Relaxed structures: P21 HfZrO4(001) [ferroelectric hafnia (100)] on P63mc MgTe(10-10)

4 cells of HfZrO4(001) on 3 of MgTe(10-10), with [110] along [0001]; the film is strained by +4.1% and −4.3% in the plane and +0.3% along its normal. The learned potential PET-MAD placed the film on the substrate, for up to three pairs of terminations. DFT then relaxed up to 6 Å on each side of the interface, with the rest of the substrate held and the rest of the film rigid, and the same atoms of each slab alone.

The interface (32 Hf, 30 Mg, 128 O, 30 Te and 32 Zr atoms), relaxed in r2SCAN+rVV10:
252
Lattice="0 7.4361 0 -13.6631 0 0 0 0 53.76" pbc="T T F"
Te -9.111 4.424 7.163
Te -4.556 4.424 7.163
Te -0.002 4.424 7.163
Mg -13.662 6.939 8.023
Mg -9.107 6.939 8.023
Mg -4.553 6.939 8.023
Mg -11.387 3.749 8.586
Mg -6.833 3.749 8.586
Mg -2.278 3.749 8.586
Te -11.383 0.881 8.721
Te -6.829 0.881 8.721
Te -2.275 0.881 8.721
Te -11.386 4.636 11.291
Te -6.832 4.636 11.291
Te -2.277 4.636 11.291
Mg -11.387 7.42 11.382
Mg -6.833 7.42 11.382
Mg -2.279 7.42 11.382
Te -9.109 0.947 12.636
Te -4.554 0.947 12.636
Te 0 0.947 12.636
Mg -9.109 3.738 12.636
Mg -4.554 3.738 12.636
Mg 0 3.738 12.636
Mg -9.109 0.02 15.265
Mg -4.554 0.02 15.265
Mg 0 0.02 15.265
Te -9.109 4.665 15.265
Te -4.554 4.665 15.265
Te 0 4.665 15.265
Te -11.386 0.947 16.58
Te -6.832 0.947 16.58
Te -2.277 0.947 16.58
Mg -11.386 3.738 16.58
Mg -6.832 3.738 16.58
Mg -2.277 3.738 16.58
Mg -11.386 0.02 19.209
Mg -6.832 0.02 19.209
Mg -2.277 0.02 19.209
Te -11.386 4.665 19.209
Te -6.832 4.665 19.209
Te -2.277 4.665 19.209
Mg -9.109 3.725 20.436
Te -4.563 0.904 20.506
Te -0.005 0.914 20.49
Mg -13.642 3.691 20.462
Te -9.124 0.973 20.623
Mg -4.572 3.714 20.61
Te -9.077 4.978 22.929
Mg -0.138 7.247 23.041
Te -13.317 4.541 23.085
Mg -4.585 7.173 23.057
Te -4.487 4.415 23.301
Mg -9.181 0.358 23.38
Te -2.368 0.665 24.345
Mg -1.805 3.347 24.25
Te -11.866 0.901 24.637
Te -6.579 0.922 24.566
Mg -7.1 4.507 24.687
Mg -11.003 4.457 24.755
O -0.852 3.07 26.079
O -4.148 6.116 26.137
O -7.643 3.246 26.158
O -7.468 5.834 26.209
O -10.727 5.858 26.161
O -4.096 2.842 26.332
O -10.86 3.168 26.278
O -0.576 6.085 26.319
Hf -12.77 2.703 27.024
Hf -2.407 6.425 27.012
Hf -5.909 2.651 27.074
Hf -9.116 6.284 27.227
Hf -12.527 6.443 27.177
Hf -5.756 6.418 27.195
Hf -9.222 2.736 27.304
Hf -2.433 2.687 27.334
O -8.913 0.78 27.721
O -2.145 0.753 27.932
O -12.444 4.485 27.955
O -5.644 4.482 27.987
O -12.595 0.936 28.099
O -5.753 0.895 28.149
O -2.348 4.647 28.165
O -9.166 4.568 28.317
O -7.488 2.707 28.685
O -0.637 2.737 28.655
O -10.869 6.498 28.666
O -4.103 6.487 28.669
O -7.322 6.332 28.887
O -10.574 2.558 28.985
O -3.734 2.59 29.037
O -0.244 6.349 29.002
Zr -7.506 0.884 29.603
Zr -0.67 0.893 29.606
Zr -10.941 4.627 29.616
Zr -4.088 4.641 29.593
Zr -0.7 4.527 29.82
Zr -11.001 0.777 29.88
Zr -4.136 0.764 29.873
Zr -7.54 4.473 29.873
O -2.288 0.148 30.523
O -9.139 0.183 30.508
O -12.541 3.868 30.535
O -5.698 3.886 30.547
O -5.962 0.647 30.924
O -12.783 0.669 30.948
O -2.522 4.399 30.918
O -9.373 4.377 30.959
O -7.67 2.512 31.22
O -0.847 2.496 31.218
O -11.092 6.224 31.214
O -4.262 6.231 31.22
O -10.805 2.008 31.67
O -3.974 2.008 31.67
O -7.39 5.726 31.67
O -0.558 5.726 31.67
Hf -12.702 2.623 32.249
Hf -5.87 2.623 32.249
Hf -9.286 6.341 32.249
Hf -2.454 6.341 32.249
Hf -9.196 2.783 32.578
Hf -2.364 2.783 32.578
Hf -12.612 6.501 32.578
Hf -5.78 6.501 32.578
O -8.683 0.678 33.089
O -1.851 0.678 33.089
O -12.099 4.397 33.089
O -5.267 4.397 33.089
O -12.539 0.952 33.588
O -5.707 0.952 33.588
O -9.123 4.67 33.588
O -2.291 4.67 33.588
O -7.414 2.809 33.811
O -0.582 2.809 33.811
O -10.83 6.527 33.811
O -3.998 6.527 33.811
O -10.369 2.535 34.323
O -3.537 2.535 34.323
O -6.953 6.253 34.323
O -0.122 6.253 34.323
Zr -7.497 0.923 34.849
Zr -0.665 0.923 34.849
Zr -10.912 4.641 34.849
Zr -4.081 4.641 34.849
Zr -10.994 0.77 35.173
Zr -4.163 0.77 35.173
Zr -7.579 4.488 35.173
Zr -0.747 4.488 35.173
O -9.098 0.113 35.761
O -2.266 0.113 35.761
O -12.514 3.831 35.761
O -5.682 3.831 35.761
O -12.803 0.67 36.27
O -5.971 0.67 36.27
O -9.387 4.388 36.27
O -2.555 4.388 36.27
O -7.682 2.524 36.444
O -0.851 2.524 36.444
O -11.098 6.242 36.444
O -4.267 6.242 36.444
O -10.805 2.009 36.934
O -3.973 2.009 36.934
O -7.389 5.727 36.934
O -0.557 5.727 36.934
Hf -12.701 2.624 37.514
Hf -5.869 2.624 37.514
Hf -9.285 6.342 37.514
Hf -2.454 6.342 37.514
Hf -9.195 2.783 37.843
Hf -2.364 2.783 37.843
Hf -12.611 6.501 37.843
Hf -5.779 6.501 37.843
O -8.682 0.679 38.354
O -1.851 0.679 38.354
O -12.098 4.397 38.354
O -5.266 4.397 38.354
O -12.538 0.953 38.853
O -5.706 0.953 38.853
O -9.122 4.671 38.853
O -2.291 4.671 38.853
O -7.413 2.81 39.076
O -0.582 2.81 39.076
O -10.829 6.528 39.076
O -3.997 6.528 39.076
O -10.368 2.536 39.588
O -3.537 2.536 39.588
O -6.952 6.254 39.588
O -0.121 6.254 39.588
Zr -7.496 0.924 40.114
Zr -0.664 0.924 40.114
Zr -10.912 4.642 40.114
Zr -4.08 4.642 40.114
Zr -10.993 0.771 40.438
Zr -4.162 0.771 40.438
Zr -7.578 4.489 40.438
Zr -0.746 4.489 40.438
O -9.097 0.114 41.025
O -2.266 0.114 41.025
O -12.513 3.832 41.025
O -5.681 3.832 41.025
O -12.782 0.652 41.471
O -5.95 0.652 41.471
O -9.366 4.37 41.471
O -2.535 4.37 41.471
O -7.659 2.5 41.798
O -0.827 2.5 41.798
O -11.074 6.218 41.798
O -4.243 6.218 41.798
O -10.825 2.088 42.157
O -3.994 2.088 42.157
O -7.41 5.806 42.157
O -0.578 5.806 42.157
Hf -12.679 2.609 42.828
Hf -5.848 2.609 42.828
Hf -9.263 6.327 42.828
Hf -2.432 6.327 42.828
Hf -9.204 2.731 43.107
Hf -2.372 2.731 43.107
Hf -12.619 6.449 43.107
Hf -5.788 6.449 43.107
O -8.995 0.702 43.75
O -2.164 0.702 43.75
O -12.411 4.42 43.75
O -5.579 4.42 43.75
O -12.57 0.876 43.978
O -5.739 0.876 43.978
O -9.155 4.594 43.978
O -2.323 4.594 43.978
O -7.482 2.685 44.56
O -0.65 2.685 44.56
O -10.898 6.403 44.56
O -4.066 6.403 44.56
O -10.654 2.636 44.779
O -3.823 2.636 44.779
O -7.238 6.354 44.779
O -0.407 6.354 44.779
Zr -7.43 0.806 45.514
Zr -0.599 0.806 45.514
Zr -10.846 4.524 45.514
Zr -4.014 4.524 45.514
Zr -10.887 0.79 45.556
Zr -4.055 0.79 45.556
Zr -7.471 4.508 45.556
Zr -0.639 4.508 45.556
O -9.141 0.732 46.52
O -2.309 0.732 46.52
O -12.557 4.45 46.52
O -5.725 4.45 46.52
O -12.566 0.836 46.602
O -5.734 0.836 46.602
O -9.15 4.554 46.602
O -2.318 4.554 46.602

The strained slab of P21 HfZrO4(001) [ferroelectric hafnia (100)] alone (32 Hf, 128 O and 32 Zr atoms), relaxed in r2SCAN+rVV10:
192
Lattice="0 7.4361 0 -13.6631 0 0 0 0 33.6" pbc="T T F"
O -7.522 2.679 6.557
O -0.69 2.679 6.558
O -10.937 6.396 6.558
O -4.105 6.397 6.558
O -10.914 2.593 6.665
O -4.082 2.592 6.665
O -7.497 6.311 6.665
O -0.665 6.311 6.664
Hf -12.679 2.646 7.574
Hf -5.848 2.645 7.574
Hf -9.262 6.363 7.574
Hf -2.43 6.363 7.574
Hf -9.205 2.649 7.651
Hf -2.374 2.649 7.651
Hf -12.62 6.367 7.651
Hf -5.788 6.367 7.651
O -9.029 0.753 8.372
O -2.197 0.753 8.372
O -12.445 4.471 8.372
O -5.613 4.471 8.372
O -12.633 0.832 8.549
O -5.801 0.832 8.549
O -2.385 4.55 8.549
O -9.217 4.55 8.549
O -7.497 2.709 9.153
O -0.665 2.708 9.153
O -10.913 6.426 9.153
O -4.082 6.427 9.153
O -10.671 2.559 9.402
O -3.839 2.559 9.401
O -7.255 6.277 9.401
O -0.424 6.277 9.401
Zr -7.514 0.858 10.053
Zr -0.683 0.858 10.053
Zr -10.931 4.576 10.053
Zr -4.099 4.576 10.053
Zr -10.969 0.743 10.302
Zr -4.137 0.743 10.302
Zr -7.553 4.461 10.302
Zr -0.722 4.46 10.302
O -9.135 0.15 10.988
O -2.303 0.15 10.988
O -12.55 3.869 10.988
O -5.719 3.868 10.987
O -12.779 0.626 11.363
O -5.948 0.626 11.363
O -9.364 4.344 11.363
O -2.532 4.344 11.363
O -7.674 2.465 11.686
O -0.843 2.465 11.687
O -11.09 6.183 11.686
O -4.259 6.183 11.687
O -10.809 1.978 12.122
O -3.978 1.978 12.122
O -7.394 5.696 12.122
O -0.562 5.696 12.122
Hf -12.706 2.593 12.702
Hf -5.874 2.593 12.702
Hf -9.29 6.311 12.702
Hf -2.458 6.311 12.702
Hf -9.2 2.752 13.031
Hf -2.368 2.752 13.031
Hf -12.616 6.471 13.031
Hf -5.784 6.471 13.031
O -8.687 0.648 13.542
O -1.855 0.648 13.542
O -12.103 4.367 13.542
O -5.271 4.367 13.542
O -12.543 0.922 14.041
O -5.711 0.922 14.041
O -9.127 4.64 14.041
O -2.296 4.64 14.041
O -7.418 2.779 14.264
O -0.587 2.779 14.264
O -10.834 6.497 14.264
O -4.002 6.497 14.264
O -10.373 2.505 14.776
O -3.542 2.505 14.776
O -6.957 6.223 14.776
O -0.126 6.223 14.776
Zr -7.501 0.893 15.302
Zr -0.669 0.893 15.302
Zr -10.917 4.611 15.302
Zr -4.085 4.611 15.302
Zr -10.998 0.74 15.626
Zr -4.167 0.74 15.626
Zr -7.583 4.458 15.626
Zr -0.751 4.458 15.626
O -9.102 0.083 16.213
O -2.27 0.083 16.213
O -12.518 3.801 16.213
O -5.686 3.801 16.213
O -12.807 0.64 16.723
O -5.975 0.64 16.723
O -9.391 4.358 16.723
O -2.56 4.358 16.723
O -7.686 2.494 16.896
O -0.855 2.494 16.896
O -11.102 6.212 16.896
O -4.271 6.212 16.896
O -10.809 1.979 17.387
O -3.977 1.979 17.387
O -7.393 5.697 17.387
O -0.561 5.697 17.387
Hf -12.705 2.594 17.966
Hf -5.873 2.594 17.966
Hf -9.289 6.312 17.966
Hf -2.458 6.312 17.966
Hf -9.199 2.753 18.295
Hf -2.368 2.753 18.295
Hf -12.615 6.471 18.295
Hf -5.783 6.471 18.295
O -8.686 0.649 18.807
O -1.855 0.649 18.807
O -12.102 4.367 18.807
O -5.271 4.367 18.807
O -12.542 0.923 19.306
O -5.71 0.923 19.306
O -9.126 4.641 19.306
O -2.295 4.641 19.306
O -7.417 2.78 19.529
O -0.586 2.78 19.529
O -10.833 6.498 19.529
O -4.002 6.498 19.529
O -10.372 2.506 20.041
O -3.541 2.506 20.041
O -6.957 6.224 20.041
O -0.125 6.224 20.041
Zr -7.5 0.894 20.566
Zr -0.668 0.894 20.566
Zr -10.916 4.612 20.566
Zr -4.084 4.612 20.566
Zr -10.998 0.741 20.891
Zr -4.166 0.741 20.891
Zr -7.582 4.459 20.891
Zr -0.75 4.459 20.891
O -9.101 0.084 21.478
O -2.27 0.084 21.478
O -12.517 3.802 21.478
O -5.686 3.802 21.478
O -12.786 0.622 21.924
O -5.955 0.622 21.924
O -9.37 4.34 21.924
O -2.539 4.34 21.924
O -7.663 2.47 22.251
O -0.831 2.47 22.251
O -11.078 6.188 22.251
O -4.247 6.188 22.251
O -10.83 2.058 22.61
O -3.998 2.058 22.61
O -7.414 5.776 22.61
O -0.582 5.776 22.61
Hf -12.683 2.579 23.28
Hf -5.852 2.579 23.28
Hf -9.267 6.297 23.28
Hf -2.436 6.297 23.28
Hf -9.208 2.7 23.56
Hf -2.376 2.7 23.56
Hf -12.623 6.419 23.56
Hf -5.792 6.419 23.56
O -8.999 0.672 24.203
O -2.168 0.672 24.203
O -12.415 4.39 24.203
O -5.583 4.39 24.203
O -12.575 0.846 24.431
O -5.743 0.846 24.431
O -9.159 4.564 24.431
O -2.327 4.564 24.431
O -7.486 2.655 25.013
O -0.654 2.655 25.013
O -10.902 6.373 25.013
O -4.07 6.373 25.013
O -10.658 2.606 25.232
O -3.827 2.606 25.232
O -7.242 6.324 25.232
O -0.411 6.324 25.232
Zr -10.891 0.76 26.009
Zr -7.434 0.776 25.967
Zr -4.059 0.76 26.009
Zr -0.603 0.776 25.967
Zr -10.85 4.494 25.967
Zr -7.475 4.478 26.009
Zr -4.019 4.494 25.967
Zr -0.643 4.478 26.009
O -9.145 0.702 26.973
O -2.313 0.702 26.973
O -12.561 4.42 26.973
O -5.729 4.42 26.973
O -12.57 0.805 27.055
O -5.738 0.805 27.055
O -9.154 4.524 27.055
O -2.322 4.524 27.055

The interface (32 Hf, 30 Mg, 128 O, 30 Te and 32 Zr atoms), relaxed in r2SCAN+rVV10:
252
Lattice="0 7.4361 0 -13.6631 0 0 0 0 53.76" pbc="T T F"
Te -9.111 4.424 7.074
Te -4.556 4.424 7.074
Te -0.002 4.424 7.074
Mg -13.662 6.939 7.934
Mg -9.107 6.939 7.934
Mg -4.553 6.939 7.934
Mg -11.387 3.749 8.497
Mg -6.833 3.749 8.497
Mg -2.278 3.749 8.497
Te -11.383 0.881 8.631
Te -6.829 0.881 8.631
Te -2.275 0.881 8.631
Te -11.386 4.636 11.201
Te -6.832 4.636 11.201
Te -2.277 4.636 11.201
Mg -11.387 7.42 11.293
Mg -6.833 7.42 11.293
Mg -2.279 7.42 11.293
Te -9.109 0.947 12.546
Te -4.554 0.947 12.546
Te 0 0.947 12.546
Mg -9.109 3.738 12.546
Mg -4.554 3.738 12.546
Mg 0 3.738 12.546
Mg -9.109 0.02 15.176
Mg -4.554 0.02 15.176
Mg 0 0.02 15.176
Te -9.109 4.665 15.176
Te -4.554 4.665 15.176
Te 0 4.665 15.176
Te -11.386 0.947 16.491
Te -6.832 0.947 16.491
Te -2.277 0.947 16.491
Mg -11.386 3.738 16.491
Mg -6.832 3.738 16.491
Mg -2.277 3.738 16.491
Mg -11.386 0.02 19.12
Mg -6.832 0.02 19.12
Mg -2.277 0.02 19.12
Te -11.386 4.665 19.12
Te -6.832 4.665 19.12
Te -2.277 4.665 19.12
Te -9.108 0.991 20.309
Te -13.646 1.002 20.364
Mg -4.575 3.549 20.369
Mg -9.089 3.772 20.424
Mg -0.011 3.788 20.417
Te -4.556 0.795 20.617
Mg -9.093 7.312 22.78
Mg -13.524 0.098 22.946
Te -4.85 4.464 23.089
Te -8.876 4.602 23.064
Te -0.096 4.763 23.065
Te -11.182 1.181 24.054
Mg -11.306 3.972 24.064
Mg -4.446 6.962 24.134
Mg -2.466 3.747 24.229
Te -2.112 0.961 24.291
Te -7.017 0.492 24.465
Mg -6.805 3.168 24.839
O -11.543 4.145 26.021
O -2.729 4.559 25.986
O -5.248 3.016 26.19
O -4.537 6.814 26.193
O -8.222 3.051 26.266
O -9.568 6.395 26.451
O -12.803 0.275 26.609
Zr -12.025 2.251 26.779
O -0.423 2.691 26.759
Zr -4.668 4.885 26.889
Zr -8.573 0.756 26.987
Zr -11.585 5.989 27.071
Zr -1.233 0.795 27.16
Zr -4.971 1.206 27.182
Zr -8.533 4.653 27.352
Zr -1.468 4.393 27.518
O -10.156 1.698 27.679
O -6.593 5.26 27.67
O -2.991 1.653 27.752
O -13.342 5.296 27.831
O -6.871 0.988 28.077
O -3.501 4.641 28.504
O -10.32 4.795 28.46
O -1.732 6.446 28.473
O -12.03 2.831 28.725
O -8.505 6.656 28.706
O -5.08 2.58 28.803
O -0.3 1.012 28.873
O -4.808 7.038 28.93
O -8.301 3.336 29.031
O -11.668 6.914 28.997
O -1.444 3.394 29.242
Hf -6.678 6.496 29.577
Hf -10.216 2.769 29.651
Hf -13.571 6.476 29.682
Hf -3.34 2.715 29.763
Hf -6.686 2.639 30.004
Hf -3.255 6.294 29.985
Hf -13.469 2.547 30.119
Hf -10.048 6.294 30.054
O -6.143 4.699 30.438
O -2.785 0.927 30.519
O -9.598 1.002 30.484
O -12.989 4.708 30.567
O -6.587 0.712 30.911
O -9.979 4.391 31.029
O -3.173 4.406 31.052
O -13.356 0.634 31.151
O -1.482 6.285 31.218
O -11.694 2.564 31.289
O -4.9 2.579 31.329
O -8.271 6.285 31.286
O -7.828 2.826 31.77
O -0.996 2.826 31.77
O -11.244 6.544 31.77
O -4.412 6.544 31.77
Zr -8.371 0.72 32.295
Zr -1.54 0.72 32.295
Zr -11.787 4.438 32.295
Zr -4.956 4.438 32.295
Zr -11.869 0.873 32.62
Zr -5.037 0.873 32.62
Zr -8.453 4.591 32.62
Zr -1.622 4.591 32.62
O -9.973 1.53 33.207
O -3.141 1.53 33.207
O -13.388 5.248 33.207
O -6.557 5.248 33.207
O -6.846 0.973 33.716
O -0.014 0.973 33.716
O -10.262 4.691 33.716
O -3.43 4.691 33.716
O -11.973 2.837 33.89
O -5.141 2.837 33.89
O -8.557 6.555 33.89
O -1.725 6.555 33.89
O -8.264 3.352 34.381
O -1.432 3.352 34.381
O -11.679 7.07 34.381
O -4.848 7.07 34.381
Hf -10.16 2.737 34.96
Hf -3.328 2.737 34.96
Hf -13.576 6.455 34.96
Hf -6.744 6.455 34.96
Hf -13.486 2.578 35.289
Hf -6.654 2.578 35.289
Hf -10.07 6.296 35.289
Hf -3.238 6.296 35.289
O -9.557 0.964 35.8
O -2.725 0.964 35.8
O -12.973 4.682 35.8
O -6.141 4.682 35.8
O -13.413 0.69 36.299
O -6.581 0.69 36.299
O -9.997 4.408 36.299
O -3.165 4.408 36.299
O -11.704 2.551 36.523
O -4.872 2.551 36.523
O -8.288 6.269 36.523
O -1.456 6.269 36.523
O -7.827 2.825 37.035
O -0.996 2.825 37.035
O -11.243 6.543 37.035
O -4.411 6.543 37.035
Zr -8.371 0.719 37.56
Zr -1.539 0.719 37.56
Zr -11.786 4.437 37.56
Zr -4.955 4.437 37.56
Zr -11.868 0.872 37.884
Zr -5.037 0.872 37.884
Zr -8.452 4.59 37.884
Zr -1.621 4.59 37.884
O -9.972 1.529 38.472
O -3.14 1.529 38.472
O -13.388 5.247 38.472
O -6.556 5.247 38.472
O -6.845 0.972 38.981
O -0.014 0.972 38.981
O -10.261 4.69 38.981
O -3.429 4.69 38.981
O -11.972 2.836 39.155
O -5.14 2.836 39.155
O -8.556 6.554 39.155
O -1.725 6.554 39.155
O -8.263 3.351 39.645
O -1.431 3.351 39.645
O -11.678 7.069 39.645
O -4.847 7.069 39.645
Hf -10.159 2.736 40.225
Hf -3.328 2.736 40.225
Hf -13.575 6.454 40.225
Hf -6.743 6.454 40.225
Hf -13.485 2.577 40.554
Hf -6.653 2.577 40.554
Hf -10.069 6.295 40.554
Hf -3.237 6.295 40.554
O -9.556 0.963 41.065
O -2.724 0.963 41.065
O -12.972 4.681 41.065
O -6.14 4.681 41.065
O -13.396 0.702 41.49
O -6.565 0.702 41.49
O -9.981 4.42 41.49
O -3.149 4.42 41.49
O -11.71 2.566 41.877
O -4.878 2.566 41.877
O -8.294 6.284 41.877
O -1.463 6.284 41.877
O -7.843 2.784 42.309
O -1.011 2.784 42.309
O -11.259 6.503 42.309
O -4.427 6.503 42.309
Zr -8.365 0.759 42.849
Zr -1.533 0.759 42.849
Zr -11.78 4.477 42.849
Zr -4.949 4.477 42.849
Zr -11.821 0.838 43.13
Zr -4.99 0.838 43.13
Zr -8.406 4.556 43.13
Zr -1.574 4.556 43.13
O -9.981 1.409 43.843
O -3.15 1.409 43.843
O -13.397 5.127 43.843
O -6.566 5.127 43.843
O -13.581 0.68 44.053
O -6.75 0.68 44.053
O -10.165 4.398 44.053
O -3.334 4.398 44.053
O -11.999 2.765 44.753
O -5.167 2.765 44.753
O -8.583 6.483 44.753
O -1.751 6.483 44.753
O -8.2 3.101 44.961
O -1.369 3.101 44.961
O -11.616 6.819 44.961
O -4.785 6.819 44.961
Hf -10.094 2.856 45.609
Hf -3.262 2.856 45.609
Hf -13.509 6.574 45.609
Hf -6.678 6.574 45.609
Hf -13.474 2.833 46.046
Hf -6.642 2.833 46.046
Hf -10.058 6.552 46.046
Hf -3.227 6.552 46.046
O -10.012 1.081 46.617
O -3.18 1.081 46.617
O -13.428 4.799 46.617
O -6.596 4.799 46.617
O -13.563 0.898 46.682
O -6.731 0.898 46.682
O -10.147 4.616 46.682
O -3.316 4.616 46.682

The strained slab of P21 HfZrO4(001) [ferroelectric hafnia (100)] alone (32 Hf, 128 O and 32 Zr atoms), relaxed in r2SCAN+rVV10:
192
Lattice="0 7.4361 0 -13.6631 0 0 0 0 33.6" pbc="T T F"
O -4.921 3.504 6.553
O -11.381 4.029 6.593
O -1.698 6.273 6.577
O -4.93 7.208 6.566
O -12.259 0.299 6.678
O -8.21 2.667 6.671
O -9.363 6.394 6.799
O -0.538 2.719 6.904
Zr -12.162 2.261 7.308
Zr -4.993 1.665 7.398
Zr -4.868 5.384 7.424
Zr -11.422 5.933 7.394
Zr -1.317 0.598 7.51
Zr -8.571 0.792 7.554
Zr -8.55 4.378 7.603
Zr -1.338 4.592 7.677
O -3.014 1.55 8.044
O -6.771 5.255 8.095
O -10.189 1.657 8.211
O -13.263 5.367 8.22
O -6.726 1.099 8.493
O -3.279 4.742 8.579
O -10.13 4.819 8.847
O -13.64 1.066 8.927
O -1.596 6.581 9.112
O -4.998 2.779 9.167
O -11.987 3.015 9.176
O -8.49 6.888 9.203
O -4.835 6.69 9.282
O -8.265 3.229 9.382
O -11.58 6.872 9.35
O -1.367 3.421 9.475
Hf -6.709 6.471 10.032
Hf -10.188 2.763 10.079
Hf -3.222 2.766 10.053
Hf -13.447 6.481 10.093
Hf -13.475 2.571 10.44
Hf -6.623 2.612 10.377
Hf -10.008 6.304 10.44
Hf -3.181 6.298 10.367
O -2.753 0.964 10.848
O -6.204 4.667 10.869
O -9.636 1.006 10.958
O -13.009 4.709 10.967
O -6.549 0.704 11.301
O -3.161 4.423 11.344
O -13.371 0.673 11.446
O -9.963 4.401 11.418
O -11.71 2.573 11.681
O -4.854 2.577 11.697
O -8.243 6.284 11.686
O -1.464 6.293 11.687
O -7.815 2.828 12.145
O -0.984 2.828 12.145
O -11.231 6.546 12.145
O -4.4 6.546 12.145
Zr -8.359 0.723 12.67
Zr -1.527 0.723 12.67
Zr -11.775 4.441 12.67
Zr -4.943 4.441 12.67
Zr -11.857 0.875 12.994
Zr -5.025 0.875 12.994
Zr -8.441 4.594 12.994
Zr -1.609 4.594 12.994
O -9.96 1.532 13.582
O -3.129 1.532 13.582
O -13.376 5.25 13.582
O -6.544 5.25 13.582
O -6.834 0.975 14.091
O -0.002 0.975 14.091
O -10.249 4.693 14.091
O -3.418 4.693 14.091
O -11.96 2.839 14.265
O -5.129 2.839 14.265
O -8.545 6.557 14.265
O -1.713 6.557 14.265
O -8.251 3.354 14.755
O -1.419 3.354 14.755
O -11.667 7.072 14.755
O -4.835 7.072 14.755
Hf -10.147 2.74 15.335
Hf -3.316 2.74 15.335
Hf -13.563 6.458 15.335
Hf -6.732 6.458 15.335
Hf -13.473 2.58 15.664
Hf -6.641 2.58 15.664
Hf -10.057 6.298 15.664
Hf -3.226 6.298 15.664
O -9.544 0.966 16.175
O -2.713 0.966 16.175
O -12.96 4.684 16.175
O -6.129 4.684 16.175
O -13.4 0.692 16.674
O -6.569 0.692 16.674
O -9.984 4.41 16.674
O -3.153 4.41 16.674
O -11.691 2.554 16.897
O -4.86 2.554 16.897
O -8.275 6.272 16.897
O -1.444 6.272 16.897
O -7.815 2.828 17.409
O -0.983 2.828 17.409
O -11.23 6.546 17.409
O -4.399 6.546 17.409
Zr -8.358 0.722 17.935
Zr -1.527 0.722 17.935
Zr -11.774 4.44 17.935
Zr -4.942 4.44 17.935
Zr -11.856 0.875 18.259
Zr -5.024 0.875 18.259
Zr -8.44 4.593 18.259
Zr -1.608 4.593 18.259
O -9.959 1.531 18.846
O -3.128 1.531 18.846
O -13.375 5.249 18.846
O -6.544 5.249 18.846
O -6.833 0.974 19.356
O -0.001 0.974 19.356
O -10.249 4.692 19.356
O -3.417 4.692 19.356
O -11.96 2.838 19.529
O -5.128 2.838 19.529
O -8.544 6.556 19.529
O -1.712 6.556 19.529
O -8.25 3.354 20.02
O -1.419 3.354 20.02
O -11.666 7.072 20.02
O -4.835 7.072 20.02
Hf -10.147 2.739 20.599
Hf -3.315 2.739 20.599
Hf -13.562 6.457 20.599
Hf -6.731 6.457 20.599
Hf -13.472 2.579 20.928
Hf -6.641 2.579 20.928
Hf -10.057 6.298 20.928
Hf -3.225 6.298 20.928
O -9.544 0.965 21.439
O -2.712 0.965 21.439
O -12.96 4.683 21.439
O -6.128 4.683 21.439
O -13.384 0.704 21.865
O -6.552 0.704 21.865
O -9.968 4.422 21.865
O -3.137 4.422 21.865
O -11.698 2.568 22.252
O -4.866 2.568 22.252
O -8.282 6.286 22.252
O -1.45 6.286 22.252
O -7.831 2.787 22.683
O -0.999 2.787 22.683
O -11.246 6.505 22.683
O -4.415 6.505 22.683
Zr -8.352 0.762 23.223
Zr -1.521 0.762 23.223
Zr -11.768 4.48 23.223
Zr -4.936 4.48 23.223
Zr -11.809 0.84 23.505
Zr -4.977 0.84 23.505
Zr -8.393 4.558 23.505
Zr -1.562 4.558 23.505
O -9.969 1.411 24.218
O -3.138 1.411 24.218
O -13.385 5.129 24.218
O -6.553 5.129 24.218
O -13.569 0.683 24.427
O -6.737 0.683 24.427
O -10.153 4.401 24.427
O -3.321 4.401 24.427
O -11.986 2.767 25.128
O -5.155 2.767 25.128
O -8.571 6.485 25.128
O -1.739 6.485 25.128
O -8.188 3.103 25.335
O -1.356 3.103 25.335
O -11.604 6.821 25.335
O -4.772 6.821 25.335
Hf -10.081 2.858 25.983
Hf -3.25 2.858 25.983
Hf -13.497 6.576 25.983
Hf -6.665 6.576 25.983
Hf -13.461 2.836 26.421
Hf -6.63 2.836 26.421
Hf -10.046 6.554 26.421
Hf -3.214 6.554 26.421
O -9.999 1.083 26.991
O -3.168 1.083 26.991
O -13.415 4.801 26.991
O -6.584 4.801 26.991
O -13.551 0.9 27.056
O -6.719 0.9 27.056
O -10.135 4.618 27.056
O -3.303 4.618 27.056
